Relaxed structures from a DFT study of N at the coincidence interface of Ir(111) with TiN(001)

They can include metastable forms and reference structures, such as a clean host or a free molecule. Learned potentials proposed many of the starting structures, and made any amorphous part.

A periodic cell (Ir96N45Ti44), relaxed in r2SCAN with the first 38 atoms held:
185
Lattice="-2.7187 9.4178 0 -10.8748 0 0 0.2571 1.3973 22.3014" pbc="T T T"
N -5.937 3.401 18.472
N -7.629 5.966 18.516
N -6.96 10.257 18.512
N -11.836 6.86 18.606
N -2.69 9.404 18.612
N -8.371 1.734 18.723
N -9.361 8.602 18.7
Ti -6.284 1.342 18.767
Ti -10.405 1.964 18.813
N -1.811 2.458 18.809
Ti -3.92 2.897 18.772
Ti -7.946 3.894 18.773
N -10.057 4.355 18.791
Ti -1.383 4.905 18.84
N -3.48 5.051 18.765
Ti -5.589 5.459 18.767
Ti -9.641 6.406 18.839
Ti -3.129 7.415 18.84
N -5.197 7.61 18.753
Ti -7.311 8.134 18.844
Ti -11.398 8.884 18.81
Ti -4.929 9.83 18.854
Ir -3.888 4.589 20.838
Ir -7.953 2.192 20.867
Ir -2.466 2.212 20.887
Ir -9.377 4.56 20.905
Ir -5.247 6.966 20.889
Ir -9.305 9.245 20.907
Ir -5.199 2.216 21.119
Ir -6.604 4.586 21.119
Ir -7.972 6.931 21.127
Ir -6.56 9.273 21.144
Ir -10.712 6.916 21.18
Ir -2.5 6.92 21.243
Ir -12.048 9.262 21.243
Ir -3.856 9.263 21.194
Ir -10.679 2.202 21.27
Ir -1.155 4.558 21.277
Ir -8.274 2.355 0.945
Ir -9.627 9.413 0.926
Ir -5.519 2.382 0.978
Ir -2.823 2.361 1.031
Ir -9.625 4.711 1.034
Ir -6.876 4.725 0.99
Ir -4.187 4.729 1.002
Ir -8.259 7.072 1.01
Ir -5.525 7.094 1.036
Ir -6.88 9.461 1.007
Ir -10.946 2.374 1.121
Ir -1.434 4.709 1.138
Ir -10.962 7.09 1.086
Ir -2.797 7.062 1.13
Ir -12.313 9.447 1.104
Ir -4.171 9.429 1.084
Ir -6.897 1.582 3.199
Ir -4.2 1.588 3.227
Ir -8.242 3.933 3.212
Ir -5.549 3.934 3.209
Ir -6.904 6.293 3.208
Ir -4.197 6.278 3.249
Ir -8.265 8.652 3.199
Ir -5.56 8.652 3.232
Ir -9.583 1.598 3.292
Ir -1.456 1.583 3.253
Ir -10.94 3.944 3.305
Ir -2.834 3.927 3.253
Ir -12.305 6.287 3.289
Ir -9.599 6.299 3.26
Ir -2.795 8.64 3.267
Ir -10.953 8.658 3.268
Ir -2.83 0.799 5.418
Ir -0.089 0.789 5.442
Ir -4.199 3.153 5.436
Ir -5.569 5.506 5.439
Ir -2.814 5.509 5.436
Ir -6.927 7.871 5.444
Ir -4.197 7.862 5.401
Ir -8.245 0.801 5.511
Ir -5.57 0.809 5.454
Ir -6.915 3.149 5.471
Ir -9.596 3.152 5.515
Ir -1.449 3.157 5.454
Ir -10.95 5.519 5.521
Ir -8.263 5.509 5.487
Ir -12.323 7.871 5.49
Ir -9.612 7.864 5.5
Ir -10.974 2.364 7.644
Ir -2.821 2.367 7.606
Ir -4.184 4.727 7.601
Ir -1.462 4.728 7.645
Ir -5.563 7.09 7.595
Ir -2.836 7.077 7.614
Ir -4.188 9.416 7.59
Ir -6.917 9.467 7.608
Ir -5.552 2.385 7.67
Ir -6.916 4.712 7.673
Ir -8.288 7.06 7.749
Ir -12.332 9.437 7.697
Ir -9.626 9.429 7.747
Ir -8.224 2.37 7.819
Ir -9.595 4.72 7.776
Ir -10.98 7.098 7.761
Ir -4.152 1.585 9.827
Ir -1.474 1.56 9.819
Ir -11.023 3.763 9.849
Ir -2.835 3.929 9.821
Ir -5.503 3.955 9.845
Ir -6.828 6.277 9.826
Ir -4.215 6.295 9.813
Ir -1.654 6.358 9.838
Ir -5.579 8.644 9.796
Ir -2.904 8.647 9.839
Ir -9.668 1.534 9.907
Ir -8.217 8.707 9.861
Ir -6.838 1.554 10.183
Ir -8.246 3.902 10.231
Ir -11.049 8.645 10.185
Ir -9.386 6.432 10.375
N -11.066 5.478 10.79
Ti -3.44 5.117 12.111
Ti -5.101 7.586 12.099
Ti -1.743 2.653 12.154
Ti -6.786 10.099 12.249
N -6.324 1.294 12.325
Ti -8.473 1.756 12.276
Ti -5.831 3.321 12.284
Ti -10.239 4.31 12.295
Ti -7.556 5.99 12.344
Ti -11.869 6.781 12.316
Ti -9.346 8.57 12.284
N -11.454 8.928 12.333
Ti -2.765 9.529 12.266
N -8.059 3.856 12.371
N -9.625 6.487 12.473
N -7.181 8.057 12.539
N -4.781 9.821 12.54
N -10.554 2.208 12.566
N -3.818 2.989 12.563
N -5.497 5.541 12.569
N -3.063 7.217 12.573
N -1.462 4.645 12.677
Ti -6.303 1.273 14.444
N -8.402 1.706 14.447
N -5.917 3.401 14.434
N -6.894 10.246 14.438
Ti -10.521 2.127 14.536
Ti -3.761 2.928 14.487
Ti -8.057 3.854 14.456
N -10.126 4.29 14.528
Ti -5.493 5.5 14.492
N -7.623 5.962 14.468
Ti -9.738 6.424 14.498
N -11.847 6.84 14.478
Ti -3.073 7.3 14.49
Ti -7.237 8.121 14.481
N -9.368 8.565 14.45
Ti -11.482 8.968 14.465
N -2.697 9.409 14.466
Ti -4.785 9.828 14.502
N -1.73 2.539 14.601
Ti -1.358 4.723 14.584
N -3.447 5.108 14.615
N -5.147 7.681 14.566
Ti -5.927 3.37 16.541
N -6.304 1.272 16.573
Ti -8.391 1.695 16.579
N -3.816 2.972 16.64
N -8.033 3.834 16.583
N -5.533 5.551 16.639
Ti -7.646 6.031 16.582
N -9.736 6.429 16.614
Ti -11.828 6.889 16.618
N -7.271 8.113 16.639
Ti -9.369 8.598 16.576
N -11.462 8.989 16.611
Ti -2.714 9.407 16.623
Ti -6.905 10.201 16.582
N -10.502 2.144 16.702
Ti -10.124 4.245 16.693
N -1.342 4.679 16.734
Ti -3.445 5.131 16.699
N -3.084 7.257 16.686
Ti -5.17 7.671 16.665
N -4.814 9.81 16.675
Ti -1.717 2.548 16.75

A periodic cell (Ir96N45Ti44), relaxed in r2SCAN with the first 38 atoms held:
185
Lattice="-2.7187 9.4178 0 -10.8748 0 0 0.2571 1.3973 22.3014" pbc="T T T"
N -5.937 3.401 18.472
N -7.629 5.966 18.516
N -6.96 10.257 18.512
N -11.836 6.86 18.606
N -2.69 9.404 18.612
N -8.371 1.734 18.723
N -9.361 8.602 18.7
Ti -6.284 1.342 18.767
Ti -10.405 1.964 18.813
N -1.811 2.458 18.809
Ti -3.92 2.897 18.772
Ti -7.946 3.894 18.773
N -10.057 4.355 18.791
Ti -1.383 4.905 18.84
N -3.48 5.051 18.765
Ti -5.589 5.459 18.767
Ti -9.641 6.406 18.839
Ti -3.129 7.415 18.84
N -5.197 7.61 18.753
Ti -7.311 8.134 18.844
Ti -11.398 8.884 18.81
Ti -4.929 9.83 18.854
Ir -3.888 4.589 20.838
Ir -7.953 2.192 20.867
Ir -2.466 2.212 20.887
Ir -9.377 4.56 20.905
Ir -5.247 6.966 20.889
Ir -9.305 9.245 20.907
Ir -5.199 2.216 21.119
Ir -6.604 4.586 21.119
Ir -7.972 6.931 21.127
Ir -6.56 9.273 21.144
Ir -10.712 6.916 21.18
Ir -2.5 6.92 21.243
Ir -12.048 9.262 21.243
Ir -3.856 9.263 21.194
Ir -10.679 2.202 21.27
Ir -1.155 4.558 21.277
Ir -8.284 2.359 0.935
Ir -9.632 9.421 0.927
Ir -5.523 2.389 0.979
Ir -2.826 2.367 1.031
Ir -9.63 4.718 1.032
Ir -6.883 4.729 0.991
Ir -4.192 4.737 1
Ir -8.264 7.078 1.001
Ir -5.527 7.101 1.037
Ir -6.882 9.468 1.004
Ir -10.954 2.381 1.123
Ir -1.438 4.718 1.133
Ir -10.967 7.098 1.083
Ir -2.799 7.068 1.127
Ir -4.174 9.436 1.086
Ir -12.321 9.453 1.105
Ir -6.905 1.591 3.188
Ir -4.202 1.593 3.224
Ir -8.255 3.946 3.199
Ir -5.549 3.943 3.201
Ir -2.839 3.939 3.249
Ir -6.909 6.308 3.201
Ir -8.268 8.661 3.19
Ir -5.56 8.657 3.245
Ir -9.597 1.6 3.287
Ir -1.463 1.588 3.259
Ir -10.953 3.955 3.301
Ir -12.314 6.302 3.291
Ir -9.608 6.313 3.252
Ir -4.2 6.295 3.25
Ir -10.962 8.667 3.27
Ir -2.808 8.654 3.276
Ir -5.581 0.827 5.442
Ir -2.832 0.813 5.423
Ir -6.94 3.177 5.422
Ir -4.205 3.169 5.429
Ir -5.573 5.513 5.421
Ir -2.818 5.518 5.435
Ir -6.933 7.881 5.44
Ir -4.187 7.87 5.431
Ir -8.257 0.821 5.506
Ir -0.091 0.824 5.474
Ir -9.593 3.184 5.488
Ir -1.456 3.172 5.455
Ir -10.961 5.531 5.52
Ir -8.276 5.522 5.47
Ir -12.324 7.883 5.496
Ir -9.626 7.88 5.49
Ir -10.974 2.393 7.647
Ir -5.579 2.424 7.594
Ir -2.835 2.382 7.605
Ir -4.197 4.75 7.604
Ir -1.473 4.743 7.647
Ir -5.565 7.112 7.599
Ir -2.836 7.087 7.627
Ir -4.2 9.445 7.614
Ir -6.935 9.473 7.595
Ir -6.927 4.743 7.651
Ir -8.281 7.088 7.681
Ir -12.344 9.448 7.697
Ir -9.633 9.45 7.73
Ir -8.236 2.389 7.807
Ir -9.596 4.754 7.807
Ir -10.975 7.111 7.8
Ir -4.383 1.679 9.751
Ir -5.563 3.967 9.818
Ir -2.835 3.971 9.829
Ir -6.914 6.308 9.841
Ir -4.234 6.307 9.817
Ir -5.615 8.556 9.836
Ir -9.669 1.552 9.885
Ir -1.379 1.649 9.859
Ir -11.047 3.924 9.863
Ir -1.566 6.276 9.867
Ir -8.314 8.65 9.873
Ir -2.883 8.635 9.85
Ir -6.932 1.556 10.175
Ir -8.307 3.914 10.248
Ir -11.08 8.639 10.205
Ir -9.686 6.285 10.251
N -2.936 0.921 10.751
Ti -3.419 5.136 12.103
Ti -1.705 2.716 12.213
Ti -5.089 7.556 12.183
N -6.307 1.265 12.336
Ti -8.473 1.742 12.291
Ti -5.814 3.304 12.276
Ti -10.171 4.259 12.286
Ti -7.613 5.965 12.277
Ti -11.896 6.841 12.313
Ti -9.356 8.552 12.276
Ti -2.75 9.506 12.251
Ti -6.799 10.085 12.275
N -8.035 3.847 12.371
N -9.728 6.398 12.381
N -11.461 8.947 12.352
N -10.543 2.195 12.579
N -3.792 3.003 12.562
N -1.36 4.699 12.602
N -5.495 5.524 12.562
N -3.057 7.201 12.592
N -7.221 8.05 12.552
N -4.689 9.62 12.681
Ti -6.304 1.261 14.447
N -5.911 3.392 14.432
N -9.37 8.542 14.446
N -8.395 1.698 14.456
Ti -3.755 2.964 14.483
Ti -8.047 3.855 14.46
N -10.118 4.282 14.531
Ti -5.506 5.497 14.478
N -7.636 5.954 14.45
Ti -9.749 6.412 14.477
N -11.84 6.833 14.482
Ti -3.062 7.276 14.529
Ti -7.253 8.065 14.483
Ti -11.476 8.958 14.485
N -2.672 9.394 14.511
Ti -4.789 9.831 14.518
N -6.888 10.238 14.453
Ti -10.5 2.108 14.55
N -1.719 2.542 14.579
Ti -1.338 4.725 14.568
N -3.432 5.1 14.6
N -5.157 7.637 14.586
Ti -5.919 3.369 16.541
N -6.298 1.265 16.578
Ti -8.38 1.7 16.584
N -3.812 2.97 16.636
N -8.029 3.832 16.584
N -5.532 5.541 16.639
Ti -7.659 6.01 16.583
N -9.735 6.418 16.614
Ti -11.812 6.859 16.616
N -7.275 8.107 16.642
Ti -9.362 8.585 16.574
N -11.459 8.984 16.617
Ti -2.711 9.394 16.638
Ti -6.919 10.196 16.588
N -10.5 2.142 16.705
Ti -10.124 4.251 16.69
N -1.338 4.678 16.727
Ti -3.442 5.129 16.699
N -3.084 7.25 16.692
Ti -5.179 7.663 16.667
N -4.811 9.798 16.686
Ti -1.712 2.561 16.75

A periodic cell (Ir95N45Ti44), relaxed in r2SCAN with the first 38 atoms held:
184
Lattice="-2.7187 9.4178 0 -10.8748 0 0 0.2571 1.3973 22.3014" pbc="T T T"
N -5.937 3.401 18.472
N -7.629 5.966 18.516
N -6.96 10.257 18.512
N -11.836 6.86 18.606
N -2.69 9.404 18.612
N -8.371 1.734 18.723
N -9.361 8.602 18.7
Ti -6.284 1.342 18.767
Ti -10.405 1.964 18.813
N -1.811 2.458 18.809
Ti -3.92 2.897 18.772
Ti -7.946 3.894 18.773
N -10.057 4.355 18.791
Ti -1.383 4.905 18.84
N -3.48 5.051 18.765
Ti -5.589 5.459 18.767
Ti -9.641 6.406 18.839
Ti -3.129 7.415 18.84
N -5.197 7.61 18.753
Ti -7.311 8.134 18.844
Ti -11.398 8.884 18.81
Ti -4.929 9.83 18.854
Ir -3.888 4.589 20.838
Ir -7.953 2.192 20.867
Ir -2.466 2.212 20.887
Ir -9.377 4.56 20.905
Ir -5.247 6.966 20.889
Ir -9.305 9.245 20.907
Ir -5.199 2.216 21.119
Ir -6.604 4.586 21.119
Ir -7.972 6.931 21.127
Ir -6.56 9.273 21.144
Ir -10.712 6.916 21.18
Ir -2.5 6.92 21.243
Ir -12.048 9.262 21.243
Ir -3.856 9.263 21.194
Ir -10.679 2.202 21.27
Ir -1.155 4.558 21.277
Ir -9.603 9.422 0.946
Ir -8.254 2.362 0.953
Ir -5.497 2.393 0.981
Ir -2.803 2.369 1.049
Ir -9.606 4.722 1.042
Ir -6.855 4.736 0.992
Ir -4.168 4.741 1.014
Ir -8.238 7.08 1.018
Ir -5.506 7.11 1.05
Ir -6.861 9.471 1.012
Ir -10.928 2.385 1.125
Ir -1.416 4.719 1.14
Ir -10.942 7.101 1.088
Ir -2.776 7.069 1.134
Ir -4.15 9.439 1.098
Ir -12.294 9.458 1.105
Ir -6.868 1.599 3.212
Ir -4.171 1.6 3.241
Ir -8.214 3.949 3.225
Ir -5.52 3.947 3.218
Ir -6.871 6.303 3.223
Ir -8.242 8.662 3.224
Ir -9.555 1.605 3.293
Ir -1.429 1.604 3.277
Ir -2.806 3.946 3.263
Ir -10.911 3.959 3.311
Ir -12.276 6.306 3.302
Ir -9.57 6.312 3.268
Ir -4.166 6.296 3.261
Ir -10.927 8.67 3.278
Ir -5.522 8.656 3.261
Ir -2.771 8.659 3.279
Ir -2.797 0.814 5.431
Ir -4.146 7.873 5.439
Ir -10.921 0.821 5.47
Ir -8.203 0.82 5.527
Ir -5.529 0.829 5.475
Ir -9.556 3.18 5.518
Ir -6.874 3.173 5.489
Ir -4.156 3.173 5.461
Ir -1.418 3.178 5.468
Ir -10.917 5.541 5.537
Ir -8.23 5.525 5.506
Ir -5.526 5.53 5.463
Ir -2.767 5.526 5.45
Ir -12.277 7.889 5.506
Ir -9.58 7.882 5.521
Ir -6.899 7.89 5.459
Ir -10.927 2.397 7.643
Ir -2.774 2.41 7.645
Ir -4.12 4.764 7.626
Ir -5.492 7.113 7.631
Ir -2.767 7.092 7.647
Ir -6.873 9.48 7.632
Ir -4.145 9.451 7.604
Ir -5.504 2.407 7.689
Ir -6.865 4.736 7.704
Ir -1.409 4.771 7.678
Ir -8.228 7.095 7.729
Ir -12.287 9.442 7.712
Ir -8.187 2.394 7.808
Ir -9.558 4.777 7.824
Ir -10.954 7.103 7.84
Ir -9.579 9.447 7.795
Ir -4.104 1.598 9.844
Ir -1.405 1.602 9.828
Ir -4.17 6.379 9.831
Ir -5.526 8.648 9.81
Ir -2.834 8.706 9.832
Ir -9.62 1.583 9.903
Ir -10.933 3.895 9.857
Ir -2.698 3.931 9.859
Ir -5.451 3.956 9.856
Ir -6.818 6.321 9.873
Ir -8.212 8.663 9.923
Ir -11.027 8.677 10.125
Ir -6.789 1.576 10.194
Ir -8.196 3.949 10.238
Ir -9.641 6.289 10.201
N -2.492 5.747 10.669
Ti -12.095 6.76 11.912
Ti -1.74 2.633 12.145
Ti -5.163 7.582 12.138
Ti -3.5 5.076 12.219
N -6.358 1.28 12.315
Ti -8.476 1.727 12.276
Ti -5.895 3.337 12.283
Ti -10.201 4.266 12.277
Ti -7.61 5.967 12.291
N -9.796 6.388 12.322
Ti -9.418 8.49 12.262
N -11.492 8.891 12.272
Ti -2.798 9.517 12.275
Ti -6.83 10.099 12.259
N -8.061 3.836 12.366
N -7.253 8.052 12.503
N -4.821 9.812 12.54
N -10.568 2.179 12.562
N -3.829 2.967 12.556
N -1.34 4.67 12.607
N -5.563 5.527 12.558
N -3.12 7.287 12.58
Ti -6.331 1.248 14.425
N -8.421 1.687 14.439
N -5.939 3.39 14.43
N -7.675 5.96 14.439
Ti -9.809 6.411 14.437
N -9.407 8.533 14.417
Ti -11.503 8.924 14.441
N -6.923 10.233 14.432
Ti -10.534 2.112 14.529
Ti -3.775 2.92 14.47
Ti -8.072 3.854 14.462
N -10.141 4.274 14.527
Ti -1.358 4.734 14.534
Ti -5.525 5.525 14.489
N -11.871 6.828 14.474
Ti -3.073 7.292 14.482
N -5.181 7.669 14.546
Ti -7.3 8.097 14.46
N -2.716 9.401 14.467
Ti -4.816 9.808 14.499
N -1.742 2.537 14.584
N -3.459 5.105 14.558
Ti -5.933 3.374 16.534
N -6.316 1.265 16.562
Ti -8.399 1.688 16.568
N -3.824 2.971 16.631
N -8.042 3.83 16.577
N -5.546 5.544 16.628
Ti -7.67 6.022 16.571
N -9.755 6.42 16.596
Ti -11.835 6.874 16.624
N -7.287 8.106 16.626
Ti -9.39 8.576 16.557
N -11.476 8.977 16.6
Ti -2.724 9.395 16.618
Ti -6.924 10.192 16.577
N -10.512 2.14 16.697
Ti -1.725 2.549 16.739
Ti -10.139 4.255 16.679
N -1.351 4.679 16.716
Ti -3.451 5.122 16.686
N -3.094 7.25 16.678
Ti -5.191 7.665 16.656
N -4.826 9.804 16.67

A slab (Ir96N45Ti44), relaxed in r2SCAN with the first 38 atoms held:
185
Lattice="-2.7187 9.4178 0 -10.8748 0 0 0 0 32.82" pbc="T T F"
N -5.937 3.401 12.62
N -4.242 0.839 12.66
N -7.629 5.966 12.664
N -11.836 6.86 12.755
N -9.361 8.602 12.848
N -13.565 9.404 12.761
Ti -6.284 1.342 12.916
N -8.371 1.734 12.872
Ti -3.92 2.897 12.92
Ti -7.946 3.894 12.921
N -10.057 4.355 12.94
N -3.48 5.051 12.913
Ti -5.589 5.459 12.915
N -5.197 7.61 12.901
Ti -2.211 0.412 13.002
Ti -10.405 1.964 12.961
N -1.811 2.458 12.957
Ti -12.258 4.905 12.988
Ti -9.641 6.406 12.987
Ti -3.129 7.415 12.988
Ti -7.311 8.134 12.992
Ti -11.398 8.884 12.959
Ir -7.953 2.192 15.015
Ir -2.466 2.212 15.036
Ir -3.888 4.589 14.987
Ir -5.247 6.966 15.037
Ir -9.377 4.56 15.053
Ir -9.305 9.245 15.056
Ir -5.199 2.216 15.267
Ir -6.604 4.586 15.267
Ir -10.712 6.916 15.329
Ir -7.972 6.931 15.275
Ir -6.56 9.273 15.293
Ir -3.856 9.263 15.343
Ir -10.679 2.202 15.418
Ir -12.03 4.558 15.425
Ir -2.5 6.92 15.391
Ir -12.048 9.262 15.391
N -2.09 0.411 6.529
N -6.3 1.268 6.501
N -10.506 2.128 6.548
N -3.813 2.978 6.517
N -8.038 3.836 6.512
N -5.551 5.543 6.508
N -9.764 6.399 6.523
N -3.082 7.255 6.536
N -7.283 8.113 6.505
N -11.493 8.975 6.527
Ti -5.925 3.407 6.642
N -1.352 4.687 6.552
Ti -7.665 5.967 6.65
Ti -4.185 0.842 6.651
Ti -8.41 1.7 6.685
Ti -1.717 2.554 6.71
Ti -10.14 4.26 6.706
Ti -3.443 5.111 6.698
Ti -11.862 6.826 6.687
Ti -5.179 7.678 6.682
Ti -9.391 8.547 6.671
Ti -2.716 9.404 6.688
N -4.195 0.837 8.609
Ti -6.302 1.261 8.638
N -5.925 3.407 8.591
Ti -8.032 3.839 8.649
Ti -5.548 5.552 8.646
N -7.655 5.975 8.61
N -11.859 6.832 8.648
Ti -7.283 8.114 8.639
N -9.385 8.542 8.643
N -2.713 9.399 8.65
Ti -2.096 0.404 8.669
N -8.403 1.695 8.657
Ti -10.505 2.124 8.704
N -1.722 2.548 8.703
Ti -3.818 2.976 8.653
N -10.133 4.265 8.692
Ti -1.354 4.688 8.707
N -3.449 5.12 8.681
Ti -9.755 6.411 8.662
Ti -3.086 7.261 8.682
N -5.184 7.689 8.662
Ti -11.486 8.972 8.673
Ti -4.19 0.824 10.708
Ti -8.389 1.711 10.732
Ti -5.923 3.41 10.675
Ti -7.658 5.992 10.71
Ti -11.843 6.847 10.745
Ti -9.367 8.563 10.719
Ti -2.725 9.397 10.749
N -2.101 0.398 10.814
N -6.308 1.267 10.756
N -10.502 2.132 10.846
Ti -1.731 2.543 10.84
N -3.816 2.976 10.777
N -8.037 3.836 10.771
Ti -10.125 4.277 10.81
Ti -3.451 5.105 10.775
N -5.543 5.546 10.769
N -9.747 6.416 10.8
N -3.093 7.26 10.819
Ti -5.194 7.665 10.75
N -7.282 8.115 10.781
N -11.471 8.979 10.798
N -12.223 4.688 10.858
Ir -6.646 1.389 17.385
Ir -8.014 3.748 17.404
Ir -5.255 3.779 17.436
Ir -3.897 1.442 17.46
Ir -1.195 1.41 17.539
Ir -2.564 3.759 17.486
Ir -9.365 6.103 17.484
Ir -6.616 6.12 17.455
Ir -3.927 6.13 17.466
Ir -10.705 8.484 17.534
Ir -7.993 8.462 17.475
Ir -5.26 8.492 17.493
Ir -9.338 1.422 17.554
Ir -10.692 3.767 17.575
Ir -12.055 6.106 17.588
Ir -2.542 8.46 17.579
Ir -10.702 0.629 19.728
Ir -7.972 0.631 19.714
Ir -5.27 0.632 19.656
Ir -2.563 0.633 19.71
Ir -9.326 2.983 19.737
Ir -6.625 2.977 19.652
Ir -3.923 2.984 19.692
Ir -1.2 2.981 19.716
Ir -10.691 5.333 19.749
Ir -7.979 5.328 19.67
Ir -5.273 5.33 19.681
Ir -2.569 5.33 19.714
Ir -12.051 7.689 19.742
Ir -9.336 7.691 19.703
Ir -6.627 7.694 19.679
Ir -3.928 7.686 19.716
Ir -10.705 2.202 21.939
Ir -7.978 2.201 21.935
Ir -5.273 2.201 21.919
Ir -2.554 2.19 21.923
Ir -6.626 4.546 21.927
Ir -12.061 4.558 21.938
Ir -9.334 4.551 21.94
Ir -3.921 4.556 21.923
Ir -10.698 6.911 21.947
Ir -7.984 6.9 21.94
Ir -5.276 6.909 21.925
Ir -2.549 6.904 21.936
Ir -12.064 9.266 21.942
Ir -9.336 9.261 21.927
Ir -6.635 9.261 21.923
Ir -3.907 9.255 21.931
Ir -9.348 1.414 24.137
Ir -6.622 1.414 24.133
Ir -3.908 1.423 24.144
Ir -1.204 1.421 24.143
Ir -7.984 3.763 24.15
Ir -2.555 3.766 24.091
Ir -9.344 6.121 24.137
Ir -6.629 6.114 24.124
Ir -3.909 6.102 24.15
Ir -10.703 8.481 24.141
Ir -7.988 8.479 24.136
Ir -5.273 8.471 24.123
Ir -2.551 8.471 24.135
Ir -10.721 3.767 24.151
Ir -5.258 3.761 24.15
Ir -12.069 6.107 24.154
Ir -10.703 0.629 26.311
Ir -7.986 0.623 26.31
Ir -5.277 0.623 26.316
Ir -2.556 0.564 26.296
Ir -9.347 2.971 26.317
Ir -6.632 2.98 26.321
Ir -7.99 5.333 26.313
Ir -10.655 5.363 26.305
Ir -5.326 5.361 26.303
Ir -12.06 7.694 26.311
Ir -9.348 7.696 26.309
Ir -6.636 7.686 26.304
Ir -3.914 7.691 26.31
Ir -3.971 2.95 26.384
Ir -1.135 2.944 26.385
Ir -2.55 5.403 26.384
N -2.552 3.765 27.428

A slab (Ir96N45Ti44), relaxed in r2SCAN with the first 38 atoms held:
185
Lattice="-2.7187 9.4178 0 -10.8748 0 0 0 0 32.82" pbc="T T F"
N -5.937 3.401 12.62
N -4.242 0.839 12.66
N -7.629 5.966 12.664
N -11.836 6.86 12.755
N -9.361 8.602 12.848
N -13.565 9.404 12.761
Ti -6.284 1.342 12.916
N -8.371 1.734 12.872
Ti -3.92 2.897 12.92
Ti -7.946 3.894 12.921
N -10.057 4.355 12.94
N -3.48 5.051 12.913
Ti -5.589 5.459 12.915
N -5.197 7.61 12.901
Ti -2.211 0.412 13.002
Ti -10.405 1.964 12.961
N -1.811 2.458 12.957
Ti -12.258 4.905 12.988
Ti -9.641 6.406 12.987
Ti -3.129 7.415 12.988
Ti -7.311 8.134 12.992
Ti -11.398 8.884 12.959
Ir -7.953 2.192 15.015
Ir -2.466 2.212 15.036
Ir -3.888 4.589 14.987
Ir -5.247 6.966 15.037
Ir -9.377 4.56 15.053
Ir -9.305 9.245 15.056
Ir -5.199 2.216 15.267
Ir -6.604 4.586 15.267
Ir -10.712 6.916 15.329
Ir -7.972 6.931 15.275
Ir -6.56 9.273 15.293
Ir -3.856 9.263 15.343
Ir -10.679 2.202 15.418
Ir -12.03 4.558 15.425
Ir -2.5 6.92 15.391
Ir -12.048 9.262 15.391
N -2.086 0.416 6.53
N -6.295 1.273 6.502
N -10.502 2.133 6.549
N -3.81 2.983 6.518
N -8.035 3.841 6.513
N -5.547 5.548 6.509
N -9.76 6.405 6.523
N -3.079 7.26 6.537
N -7.28 8.118 6.506
N -11.489 8.979 6.527
Ti -5.921 3.412 6.643
N -12.223 4.691 6.553
Ti -4.181 0.847 6.652
Ti -8.406 1.705 6.687
Ti -1.713 2.56 6.712
Ti -10.136 4.265 6.707
Ti -3.439 5.116 6.699
Ti -7.662 5.972 6.651
Ti -11.858 6.832 6.688
Ti -5.175 7.682 6.683
Ti -9.387 8.552 6.672
Ti -13.587 9.409 6.689
N -4.192 0.841 8.61
Ti -6.299 1.265 8.638
N -5.922 3.411 8.592
Ti -8.029 3.843 8.65
Ti -5.544 5.556 8.647
N -7.652 5.979 8.611
N -11.856 6.836 8.649
Ti -7.28 8.117 8.64
N -9.382 8.546 8.644
Ti -2.093 0.407 8.669
N -8.4 1.699 8.658
Ti -10.502 2.129 8.705
N -1.719 2.552 8.704
Ti -3.815 2.98 8.655
N -10.13 4.269 8.693
Ti -12.226 4.692 8.708
N -3.446 5.124 8.682
Ti -9.752 6.415 8.663
Ti -3.083 7.265 8.683
N -5.181 7.693 8.663
Ti -11.484 8.976 8.673
N -13.585 9.403 8.651
Ti -4.189 0.825 10.709
Ti -8.388 1.712 10.732
Ti -5.922 3.411 10.676
Ti -7.657 5.994 10.711
Ti -11.842 6.85 10.745
Ti -9.366 8.564 10.719
Ti -2.725 9.399 10.749
N -2.1 0.4 10.815
N -6.306 1.269 10.757
N -10.501 2.134 10.847
Ti -1.73 2.544 10.841
N -3.815 2.978 10.778
N -8.036 3.839 10.771
Ti -10.124 4.278 10.811
Ti -3.449 5.107 10.776
N -5.542 5.548 10.769
N -9.745 6.418 10.8
N -3.091 7.262 10.82
Ti -5.193 7.666 10.751
N -7.281 8.116 10.782
N -11.469 8.981 10.799
N -12.222 4.69 10.859
Ir -6.647 1.391 17.387
Ir -8.015 3.746 17.4
Ir -5.256 3.779 17.437
Ir -3.898 1.442 17.459
Ir -1.193 1.407 17.542
Ir -2.564 3.757 17.486
Ir -9.367 6.103 17.482
Ir -6.616 6.119 17.451
Ir -3.928 6.129 17.461
Ir -10.707 8.485 17.538
Ir -7.994 8.465 17.468
Ir -5.261 8.492 17.496
Ir -9.341 1.421 17.558
Ir -10.692 3.767 17.575
Ir -12.056 6.107 17.587
Ir -2.542 8.46 17.581
Ir -10.703 0.627 19.729
Ir -7.966 0.63 19.719
Ir -5.268 0.632 19.653
Ir -2.569 0.629 19.713
Ir -9.328 2.991 19.738
Ir -6.625 2.982 19.656
Ir -3.924 2.984 19.692
Ir -1.201 2.983 19.714
Ir -10.688 5.335 19.748
Ir -7.979 5.332 19.667
Ir -5.275 5.332 19.678
Ir -2.569 5.331 19.713
Ir -12.047 7.685 19.743
Ir -9.332 7.69 19.702
Ir -6.631 7.691 19.675
Ir -3.933 7.68 19.715
Ir -10.705 2.207 21.939
Ir -7.977 2.191 21.921
Ir -5.274 2.201 21.922
Ir -2.555 2.196 21.924
Ir -6.628 4.545 21.934
Ir -12.068 4.556 21.94
Ir -9.335 4.551 21.948
Ir -3.917 4.552 21.925
Ir -7.983 6.899 21.93
Ir -5.274 6.909 21.926
Ir -2.549 6.905 21.935
Ir -12.07 9.27 21.928
Ir -9.34 9.259 21.935
Ir -6.631 9.263 21.928
Ir -3.902 9.263 21.916
Ir -10.7 6.911 21.955
Ir -9.347 1.411 24.135
Ir -6.63 1.405 24.136
Ir -3.912 1.404 24.133
Ir -1.194 1.409 24.126
Ir -10.704 3.769 24.141
Ir -5.277 3.762 24.139
Ir -2.556 3.768 24.128
Ir -12.064 6.128 24.144
Ir -9.337 6.123 24.144
Ir -6.635 6.121 24.128
Ir -3.921 6.124 24.136
Ir -7.986 8.466 24.129
Ir -5.284 8.467 24.14
Ir -2.553 8.477 24.127
Ir -7.985 3.776 24.157
Ir -10.691 8.473 24.152
Ir -10.716 0.634 26.3
Ir -7.992 0.613 26.31
Ir -2.553 0.612 26.298
Ir -5.269 0.69 26.305
Ir -9.349 2.99 26.308
Ir -6.64 2.988 26.316
Ir -3.908 2.973 26.305
Ir -1.194 2.973 26.301
Ir -10.77 5.304 26.307
Ir -5.213 5.297 26.303
Ir -2.551 5.347 26.309
Ir -12.058 7.699 26.303
Ir -3.926 7.687 26.3
Ir -7.994 5.269 26.435
Ir -9.404 7.73 26.439
Ir -6.576 7.712 26.425
N -7.99 6.905 27.48
